Relaxed structures from a DFT study of CoCp adsorbed on Co/Si-terminated CoSi2(110)

They can include metastable forms and reference structures, such as a clean host or a free molecule. Learned potentials proposed many of the starting structures, and made any amorphous part.

A slab (C5Co31H5Si60), relaxed in rev-vdW-DF2 with the first 54 atoms held:
101
Lattice="11.3475 0 0 -3.7825 10.6985 0 0 0 22.5" pbc="T T F"
Co 0 0 6
Si 6.935 0.446 6
Si 9.456 1.337 6
Co 5.043 1.783 6
Si 0.63 2.229 6
Si 3.152 3.12 6
Co -1.261 3.566 6
Si 5.674 4.012 6
Si 8.195 4.904 6
Co 3.783 5.349 6
Si -0.63 5.795 6
Si 1.891 6.687 6
Co -2.522 7.132 6
Si 4.413 7.578 6
Si 6.935 8.47 6
Co 2.522 8.915 6
Si -1.891 9.361 6
Si 0.63 10.253 6
Si 1.261 0.446 7.891
Co 8.195 0.892 7.891
Si 3.783 1.337 7.891
Si 6.304 2.229 7.891
Co 1.891 2.675 7.891
Si 8.826 3.12 7.891
Si 0 4.012 7.891
Co 6.935 4.458 7.891
Si 2.522 4.904 7.891
Si 5.043 5.795 7.891
Co 0.63 6.241 7.891
Si 7.565 6.687 7.891
Si -1.261 7.578 7.891
Co 5.674 8.024 7.891
Si 1.261 8.47 7.891
Si 3.782 9.361 7.891
Co -0.63 9.807 7.891
Si 6.304 10.253 7.891
Co 0 0 9.783
Si 6.935 0.446 9.783
Si 9.456 1.337 9.783
Co 5.043 1.783 9.783
Si 0.63 2.229 9.783
Si 3.152 3.12 9.783
Co -1.261 3.566 9.783
Si 5.674 4.012 9.783
Si 8.195 4.904 9.783
Co 3.783 5.349 9.783
Si -0.63 5.795 9.783
Si 1.891 6.687 9.783
Co -2.522 7.132 9.783
Si 4.413 7.578 9.783
Si 6.935 8.47 9.783
Co 2.522 8.915 9.783
Si -1.891 9.361 9.783
Si 0.63 10.253 9.783
Co 8.213 0.877 11.62
Si 3.827 1.344 11.632
Co 6.906 4.448 11.604
Co 0.651 6.236 11.649
Si 7.538 6.666 11.641
Co 5.684 8.059 11.604
Si 1.186 0.403 11.709
Si 6.325 2.218 11.68
Co 1.904 2.623 11.704
Si 8.817 3.118 11.68
Si -0.01 4.021 11.669
Si 2.539 4.9 11.691
Si 5.033 5.825 11.694
Si -1.262 7.55 11.684
Si 1.273 8.467 11.695
Si 3.773 9.356 11.71
Co -0.683 9.82 11.821
Si 6.338 10.272 11.764
Co 5.061 1.787 13.51
Si 0.496 2.273 13.462
Si 3.261 3.225 13.529
Si -0.64 5.769 13.504
Si 1.887 6.699 13.533
Co 8.774 6.999 13.481
Si 6.91 8.419 13.529
Si 0.775 10.28 13.481
Si 7.003 0.475 13.58
Si 9.371 1.327 13.585
Co 10.04 3.573 13.552
Si 5.716 4.038 13.56
Si 8.09 4.813 13.568
Co 3.791 5.409 13.567
Si 4.519 7.621 13.577
Co 2.556 8.904 13.591
Co 0.012 0.014 13.736
Co 2.501 1.034 13.701
Si -1.968 9.179 13.667
C 2.747 0.146 15.631
C -1.805 9.557 15.586
C 1.844 1.238 15.712
C -3.246 9.992 15.735
C 0.47 0.696 15.777
H 3.77 0.192 16.004
H -0.378 1.272 16.146
H 2.101 2.221 16.107
H 7.321 9.327 16.101
H -1.452 8.74 16.227

A slab (C5Co31H5Si60), relaxed in rev-vdW-DF2 with the first 54 atoms held:
101
Lattice="11.3475 0 0 -3.7825 10.6985 0 0 0 22.5" pbc="T T F"
Co 0 0 6
Si 6.935 0.446 6
Si 9.456 1.337 6
Co 5.043 1.783 6
Si 0.63 2.229 6
Si 3.152 3.12 6
Co -1.261 3.566 6
Si 5.674 4.012 6
Si 8.195 4.904 6
Co 3.783 5.349 6
Si -0.63 5.795 6
Si 1.891 6.687 6
Co -2.522 7.132 6
Si 4.413 7.578 6
Si 6.935 8.47 6
Co 2.522 8.915 6
Si -1.891 9.361 6
Si 0.63 10.253 6
Si 1.261 0.446 7.891
Co 8.195 0.892 7.891
Si 3.783 1.337 7.891
Si 6.304 2.229 7.891
Co 1.891 2.675 7.891
Si 8.826 3.12 7.891
Si 0 4.012 7.891
Co 6.935 4.458 7.891
Si 2.522 4.904 7.891
Si 5.043 5.795 7.891
Co 0.63 6.241 7.891
Si 7.565 6.687 7.891
Si -1.261 7.578 7.891
Co 5.674 8.024 7.891
Si 1.261 8.47 7.891
Si 3.782 9.361 7.891
Co -0.63 9.807 7.891
Si 6.304 10.253 7.891
Co 0 0 9.783
Si 6.935 0.446 9.783
Si 9.456 1.337 9.783
Co 5.043 1.783 9.783
Si 0.63 2.229 9.783
Si 3.152 3.12 9.783
Co -1.261 3.566 9.783
Si 5.674 4.012 9.783
Si 8.195 4.904 9.783
Co 3.783 5.349 9.783
Si -0.63 5.795 9.783
Si 1.891 6.687 9.783
Co -2.522 7.132 9.783
Si 4.413 7.578 9.783
Si 6.935 8.47 9.783
Co 2.522 8.915 9.783
Si -1.891 9.361 9.783
Si 0.63 10.253 9.783
Si 1.253 0.434 11.644
Co 8.18 0.896 11.628
Si 3.795 1.337 11.646
Co 6.889 4.428 11.598
Co 0.63 6.231 11.597
Co 5.731 8.039 11.613
Si 3.849 9.363 11.64
Si 6.276 2.198 11.724
Co 1.896 2.662 11.703
Si 8.785 3.122 11.678
Si -0.034 4.035 11.671
Si 2.519 4.941 11.663
Si 5.053 5.827 11.674
Si 7.554 6.637 11.658
Si -1.246 7.547 11.693
Si 1.292 8.432 11.689
Si 6.314 10.279 11.708
Co -0.628 9.832 11.891
Co 0.051 0.043 13.522
Si 0.383 2.361 13.493
Si 3.206 3.379 13.503
Co 8.839 6.798 13.496
Co 2.79 8.651 13.488
Si 6.992 0.354 13.567
Si 9.389 1.38 13.576
Co 4.953 1.748 13.551
Co 9.933 3.745 13.56
Si 5.599 4.043 13.559
Co 3.765 5.591 13.55
Si -0.465 5.828 13.617
Si 1.747 6.628 13.603
Si 7.052 8.408 13.558
Si -1.934 9.07 13.63
Si 0.925 10.043 13.605
Si 7.855 4.739 13.694
Si 4.83 7.633 13.736
Co 2.365 1.29 13.831
C -1.319 9.583 15.386
C 0.141 10.079 15.361
C 1.638 0.151 15.532
C 3.81 0.895 15.457
C 2.473 1.273 15.811
H 4.675 1.507 15.764
H 0.588 0.11 15.851
H 0.777 9.633 16.143
H -1.525 8.829 16.163
H 2.171 2.2 16.299

A slab (C5Co31H5Si60), relaxed in rev-vdW-DF2 with the first 54 atoms held:
101
Lattice="11.3475 0 0 -3.7825 10.6985 0 0 0 22.5" pbc="T T F"
Co 0 0 6
Si 6.935 0.446 6
Si 9.456 1.337 6
Co 5.043 1.783 6
Si 0.63 2.229 6
Si 3.152 3.12 6
Co -1.261 3.566 6
Si 5.674 4.012 6
Si 8.195 4.904 6
Co 3.783 5.349 6
Si -0.63 5.795 6
Si 1.891 6.687 6
Co -2.522 7.132 6
Si 4.413 7.578 6
Si 6.935 8.47 6
Co 2.522 8.915 6
Si -1.891 9.361 6
Si 0.63 10.253 6
Si 1.261 0.446 7.891
Co 8.195 0.892 7.891
Si 3.783 1.337 7.891
Si 6.304 2.229 7.891
Co 1.891 2.675 7.891
Si 8.826 3.12 7.891
Si 0 4.012 7.891
Co 6.935 4.458 7.891
Si 2.522 4.904 7.891
Si 5.043 5.795 7.891
Co 0.63 6.241 7.891
Si 7.565 6.687 7.891
Si -1.261 7.578 7.891
Co 5.674 8.024 7.891
Si 1.261 8.47 7.891
Si 3.782 9.361 7.891
Co -0.63 9.807 7.891
Si 6.304 10.253 7.891
Co 0 0 9.783
Si 6.935 0.446 9.783
Si 9.456 1.337 9.783
Co 5.043 1.783 9.783
Si 0.63 2.229 9.783
Si 3.152 3.12 9.783
Co -1.261 3.566 9.783
Si 5.674 4.012 9.783
Si 8.195 4.904 9.783
Co 3.783 5.349 9.783
Si -0.63 5.795 9.783
Si 1.891 6.687 9.783
Co -2.522 7.132 9.783
Si 4.413 7.578 9.783
Si 6.935 8.47 9.783
Co 2.522 8.915 9.783
Si -1.891 9.361 9.783
Si 0.63 10.253 9.783
Co 8.142 0.867 11.609
Si 6.33 2.277 11.635
Co 1.881 2.681 11.596
Co 6.977 4.482 11.601
Si -1.268 7.58 11.631
Si 1.242 0.461 11.714
Si 3.767 1.387 11.672
Si 8.828 3.083 11.68
Si 0.002 3.981 11.667
Si 2.554 4.878 11.664
Si 5.084 5.806 11.678
Co 0.642 6.246 11.67
Si 7.567 6.718 11.696
Co 5.673 8.046 11.652
Si 1.28 8.48 11.681
Si 3.746 9.344 11.745
Si 6.263 10.274 11.67
Co -0.614 9.791 11.88
Co 11.155 0.22 13.532
Co 5.066 2.131 13.468
Si -0.693 5.55 13.519
Si 2.101 6.573 13.468
Co -2.477 7.149 13.489
Si 6.862 0.544 13.561
Si 0.797 2.28 13.617
Si 3.012 3.117 13.576
Co 10.124 3.338 13.552
Si 8.27 4.869 13.553
Co 3.916 5.221 13.554
Si 4.44 7.591 13.588
Si 6.942 8.556 13.559
Si 0.698 10.587 13.563
Si 9.116 1.267 13.69
Si 5.998 4.204 13.702
Co 0.103 7.607 13.728
Co 2.395 8.917 13.663
Si -2.075 9.505 13.689
C -1.182 9.567 15.428
C 0.159 10.32 15.364
C -0.773 8.111 15.545
C 1.279 9.288 15.52
C 0.637 7.994 15.682
H 4.016 0.507 16.007
H -1.464 7.37 15.956
H 1.146 7.145 16.141
H 2.172 9.539 16.104
H -1.843 9.905 16.243

A slab (C5Co31H5Si60), relaxed in rev-vdW-DF2 with the first 54 atoms held:
101
Lattice="11.3475 0 0 -3.7825 10.6985 0 0 0 22.5" pbc="T T F"
Co 0 0 6
Si 6.935 0.446 6
Si 9.456 1.337 6
Co 5.043 1.783 6
Si 0.63 2.229 6
Si 3.152 3.12 6
Co -1.261 3.566 6
Si 5.674 4.012 6
Si 8.195 4.904 6
Co 3.783 5.349 6
Si -0.63 5.795 6
Si 1.891 6.687 6
Co -2.522 7.132 6
Si 4.413 7.578 6
Si 6.935 8.47 6
Co 2.522 8.915 6
Si -1.891 9.361 6
Si 0.63 10.253 6
Si 1.261 0.446 7.891
Co 8.195 0.892 7.891
Si 3.783 1.337 7.891
Si 6.304 2.229 7.891
Co 1.891 2.675 7.891
Si 8.826 3.12 7.891
Si 0 4.012 7.891
Co 6.935 4.458 7.891
Si 2.522 4.904 7.891
Si 5.043 5.795 7.891
Co 0.63 6.241 7.891
Si 7.565 6.687 7.891
Si -1.261 7.578 7.891
Co 5.674 8.024 7.891
Si 1.261 8.47 7.891
Si 3.782 9.361 7.891
Co -0.63 9.807 7.891
Si 6.304 10.253 7.891
Co 0 0 9.783
Si 6.935 0.446 9.783
Si 9.456 1.337 9.783
Co 5.043 1.783 9.783
Si 0.63 2.229 9.783
Si 3.152 3.12 9.783
Co -1.261 3.566 9.783
Si 5.674 4.012 9.783
Si 8.195 4.904 9.783
Co 3.783 5.349 9.783
Si -0.63 5.795 9.783
Si 1.891 6.687 9.783
Co -2.522 7.132 9.783
Si 4.413 7.578 9.783
Si 6.935 8.47 9.783
Co 2.522 8.915 9.783
Si -1.891 9.361 9.783
Si 0.63 10.253 9.783
Co 8.142 0.866 11.609
Si 6.331 2.276 11.635
Co 1.881 2.68 11.596
Co 6.977 4.481 11.602
Si -1.267 7.58 11.631
Si 1.242 0.46 11.714
Si 3.767 1.387 11.671
Si 8.828 3.083 11.68
Si 0.002 3.98 11.667
Si 2.554 4.877 11.664
Si 5.084 5.805 11.677
Co 0.643 6.245 11.67
Si 7.567 6.717 11.696
Co 5.674 8.046 11.653
Si 1.281 8.479 11.682
Si 3.746 9.344 11.744
Si 6.263 10.274 11.67
Co -0.613 9.792 11.881
Co 11.156 0.216 13.534
Co 5.066 2.134 13.467
Si -0.692 5.549 13.52
Si 2.102 6.571 13.467
Co -2.475 7.148 13.488
Si 6.864 0.544 13.561
Si 0.797 2.279 13.616
Si 3.01 3.116 13.577
Co 10.125 3.338 13.552
Si 8.271 4.869 13.552
Co 3.917 5.218 13.553
Si 4.441 7.588 13.588
Si 6.945 8.554 13.558
Si 0.699 10.591 13.564
Si 9.118 1.267 13.688
Si 6.001 4.205 13.705
Co 0.103 7.604 13.729
Co 2.396 8.915 13.661
Si -2.071 9.503 13.69
C -1.178 9.565 15.429
C 0.166 10.313 15.366
C -0.773 8.107 15.547
C 1.283 9.276 15.519
C 0.635 7.985 15.685
H 4.029 0.495 16.013
H -1.467 7.368 15.957
H 1.141 7.133 16.142
H 2.177 9.524 16.102
H -1.837 9.905 16.244

A slab (C5Co31H5Si60), relaxed in rev-vdW-DF2 with the first 54 atoms held:
101
Lattice="11.3475 0 0 -3.7825 10.6985 0 0 0 22.5" pbc="T T F"
Co 0 0 6
Si 6.935 0.446 6
Si 9.456 1.337 6
Co 5.043 1.783 6
Si 0.63 2.229 6
Si 3.152 3.12 6
Co -1.261 3.566 6
Si 5.674 4.012 6
Si 8.195 4.904 6
Co 3.783 5.349 6
Si -0.63 5.795 6
Si 1.891 6.687 6
Co -2.522 7.132 6
Si 4.413 7.578 6
Si 6.935 8.47 6
Co 2.522 8.915 6
Si -1.891 9.361 6
Si 0.63 10.253 6
Si 1.261 0.446 7.891
Co 8.195 0.892 7.891
Si 3.783 1.337 7.891
Si 6.304 2.229 7.891
Co 1.891 2.675 7.891
Si 8.826 3.12 7.891
Si 0 4.012 7.891
Co 6.935 4.458 7.891
Si 2.522 4.904 7.891
Si 5.043 5.795 7.891
Co 0.63 6.241 7.891
Si 7.565 6.687 7.891
Si -1.261 7.578 7.891
Co 5.674 8.024 7.891
Si 1.261 8.47 7.891
Si 3.782 9.361 7.891
Co -0.63 9.807 7.891
Si 6.304 10.253 7.891
Co 0 0 9.783
Si 6.935 0.446 9.783
Si 9.456 1.337 9.783
Co 5.043 1.783 9.783
Si 0.63 2.229 9.783
Si 3.152 3.12 9.783
Co -1.261 3.566 9.783
Si 5.674 4.012 9.783
Si 8.195 4.904 9.783
Co 3.783 5.349 9.783
Si -0.63 5.795 9.783
Si 1.891 6.687 9.783
Co -2.522 7.132 9.783
Si 4.413 7.578 9.783
Si 6.935 8.47 9.783
Co 2.522 8.915 9.783
Si -1.891 9.361 9.783
Si 0.63 10.253 9.783
Co 8.186 0.861 11.609
Co 6.956 4.461 11.608
Si -1.319 7.564 11.642
Co 5.662 8.028 11.618
Si 1.256 0.434 11.694
Si 3.786 1.345 11.674
Si 6.314 2.233 11.674
Co 1.876 2.677 11.677
Si 8.837 3.095 11.7
Si -0.018 4.031 11.696
Si 2.529 4.899 11.669
Si 5.051 5.79 11.683
Co 0.616 6.303 11.707
Si 7.558 6.695 11.7
Si 1.349 8.499 11.685
Co -0.601 9.77 11.728
Si 6.312 10.252 11.706
Si 3.756 9.339 11.767
Co 5.077 1.809 13.534
Si 0.584 2.204 13.514
Si 3.214 3.134 13.498
Si 5.744 4.038 13.543
Si 8.145 4.89 13.545
Si 1.999 6.636 13.481
Co -2.507 7.13 13.549
Si -1.998 9.352 13.542
Si 0.692 10.349 13.534
Si 7.004 0.467 13.567
Si 9.377 1.308 13.575
Co 10.077 3.546 13.575
Co 3.818 5.343 13.551
Si -0.674 5.733 13.586
Si 4.511 7.585 13.584
Si 6.873 8.426 13.579
Co 7.543 10.696 13.58
Co 0.02 8.034 13.663
Co 2.51 8.891 13.732
C 1.813 8.144 15.748
C 0.343 8.256 15.752
H 2.332 7.207 15.951
C 2.37 9.423 16.005
C 0.078 9.642 16.132
H -0.265 7.448 16.166
H 3.413 9.612 16.255
H -0.917 10.063 16.275
C 1.273 10.324 16.277
H 5.159 0.685 16.51
